Relaxed structures: Pm-3m NiAl(110) on Pmn21 Te2SO7(110)

9 cells of NiAl(110) on 2 of Te2SO7(110), with [1-13] along [001]; the film is strained by +3.0% and −3.6% in the plane and +0.4% along its normal. The learned potential PET-MAD placed the film on the substrate, for up to three pairs of terminations. DFT then relaxed up to 6 Å on each side of the interface, with the rest of the substrate held and the rest of the film rigid, and the same atoms of each slab alone.

The strained slab of Pm-3m NiAl(110) alone (54 Al and 54 Ni atoms), relaxed in r2SCAN+rVV10:
108
Lattice="-9.1958 0 0 -4.5979 -11.2205 0 0 0 24" pbc="T T F"
Al -9.227 -10.923 6.824
Al -6.673 -9.676 6.824
Al -4.118 -8.429 6.824
Al -10.76 -7.182 6.824
Al -8.205 -5.936 6.824
Al -5.651 -4.689 6.824
Al -3.096 -3.442 6.824
Al -9.738 -2.195 6.824
Al -7.183 -0.949 6.824
Ni -4.629 -10.922 7.032
Ni -11.27 -9.676 7.032
Ni -8.716 -8.429 7.032
Ni -6.162 -7.182 7.032
Ni -3.607 -5.936 7.032
Ni -10.249 -4.689 7.032
Ni -7.694 -3.442 7.032
Ni -5.14 -2.195 7.032
Ni -2.586 -0.949 7.032
Al -12.547 -10.299 8.947
Al -9.993 -9.053 8.947
Al -7.439 -7.806 8.947
Al -4.884 -6.559 8.947
Al -2.33 -5.312 8.947
Al -8.971 -4.066 8.947
Al -6.417 -2.819 8.947
Al -3.863 -1.572 8.947
Al -1.308 -0.325 8.947
Ni -7.95 -10.299 8.962
Ni -5.395 -9.053 8.962
Ni -12.037 -7.806 8.962
Ni -9.482 -6.559 8.962
Ni -6.928 -5.312 8.962
Ni -4.373 -4.066 8.962
Ni -1.819 -2.819 8.962
Ni -8.46 -1.572 8.962
Ni -5.906 -0.325 8.962
Al -9.227 -10.923 10.983
Ni -4.629 -10.923 10.965
Ni -11.27 -9.676 10.965
Al -6.672 -9.676 10.983
Ni -8.716 -8.429 10.965
Al -4.118 -8.429 10.983
Al -10.759 -7.182 10.983
Ni -6.162 -7.182 10.965
Al -8.205 -5.936 10.983
Ni -3.607 -5.936 10.965
Ni -10.249 -4.689 10.965
Al -5.651 -4.689 10.983
Ni -7.694 -3.442 10.965
Al -3.096 -3.442 10.983
Al -9.738 -2.195 10.983
Ni -5.14 -2.195 10.965
Al -7.183 -0.949 10.983
Ni -2.586 -0.949 10.965
Al -12.548 -10.299 13.005
Ni -7.949 -10.298 13.014
Al -9.994 -9.053 13.005
Ni -5.395 -9.052 13.014
Ni -12.036 -7.805 13.014
Al -7.439 -7.806 13.005
Ni -9.482 -6.558 13.014
Al -4.885 -6.559 13.005
Ni -6.928 -5.311 13.014
Al -2.331 -5.312 13.005
Al -8.972 -4.066 13.005
Ni -4.373 -4.065 13.014
Al -6.418 -2.819 13.005
Ni -1.819 -2.818 13.014
Ni -8.46 -1.571 13.014
Al -3.863 -1.572 13.005
Ni -5.906 -0.325 13.014
Al -1.309 -0.326 13.005
Al -9.228 -10.922 15.041
Ni -4.629 -10.922 14.99
Ni -11.271 -9.675 14.99
Al -6.673 -9.676 15.041
Ni -8.716 -8.429 14.99
Al -4.119 -8.429 15.041
Al -10.761 -7.182 15.041
Ni -6.162 -7.182 14.99
Al -8.206 -5.935 15.041
Ni -3.608 -5.935 14.99
Ni -10.249 -4.689 14.99
Al -5.652 -4.689 15.041
Ni -7.695 -3.442 14.99
Al -3.097 -3.442 15.041
Al -9.739 -2.195 15.041
Ni -5.14 -2.195 14.99
Al -7.184 -0.948 15.041
Ni -2.586 -0.948 14.99
Ni -7.95 -10.297 16.97
Ni -5.396 -9.05 16.97
Ni -12.037 -7.804 16.97
Ni -9.483 -6.557 16.97
Ni -6.929 -5.31 16.97
Ni -4.374 -4.064 16.97
Ni -1.82 -2.817 16.97
Ni -8.461 -1.57 16.97
Ni -5.907 -0.323 16.97
Al -12.548 -10.297 17.113
Al -9.994 -9.05 17.113
Al -7.439 -7.803 17.113
Al -4.885 -6.557 17.113
Al -2.33 -5.31 17.113
Al -8.972 -4.063 17.113
Al -6.417 -2.817 17.113
Al -3.863 -1.57 17.113
Al -1.309 -0.323 17.113
